Relaxed crystal structures

YFe8Al4 (I4/mmm), relaxed in r2SCAN:
{"group": "I4/mmm", "cell": {"a": 8.56, "c": 4.972}, "sites": [["Y", "2a", 0, 0, 0], ["Fe", "8f", 0.25, 0.25, 0.25], ["Fe", "8j", 0.2773, 0.5, 0], ["Al", "8i", 0.3471, 0, 0]]}

ScFe8In4 (I4/mmm), relaxed in r2SCAN:
{"group": "I4/mmm", "cell": {"a": 8.944, "c": 5.142}, "sites": [["Sc", "2a", 0, 0, 0], ["Fe", "8f", 0.25, 0.25, 0.25], ["Fe", "8j", 0.2985, 0.5, 0], ["In", "8i", 0.3358, 0, 0]]}

ScFe8Ga4 (I4/mmm), relaxed in r2SCAN:
{"group": "I4/mmm", "cell": {"a": 8.399, "c": 5.03}, "sites": [["Sc", "2a", 0, 0, 0], ["Fe", "8f", 0.25, 0.25, 0.25], ["Fe", "8j", 0.2799, 0.5, 0], ["Ga", "8i", 0.341, 0, 0]]}

YFe8Ga4 (I4/mmm), relaxed in r2SCAN:
{"group": "I4/mmm", "cell": {"a": 8.496, "c": 5.057}, "sites": [["Y", "2a", 0, 0, 0], ["Fe", "8f", 0.25, 0.25, 0.25], ["Fe", "8j", 0.2768, 0.5, 0], ["Ga", "8i", 0.3457, 0, 0]]}

YFe8In4 (I4/mmm), relaxed in r2SCAN:
{"group": "I4/mmm", "cell": {"a": 9.015, "c": 5.186}, "sites": [["Y", "2a", 0, 0, 0], ["Fe", "8f", 0.25, 0.25, 0.25], ["Fe", "8j", 0.2955, 0.5, 0], ["In", "8i", 0.34, 0, 0]]}

YMn8Ga4 (I-4m2), relaxed in r2SCAN:
{"group": "I-4m2", "cell": {"a": 8.824, "c": 5.327}, "sites": [["Y", "2a", 0, 0, 0], ["Mn", "8h", 0.2437, 0.7437, 0.25], ["Mn", "8i", 0.2264, 0, 0.5178], ["Ga", "8i", 0.3445, 0, 0.0374]]}
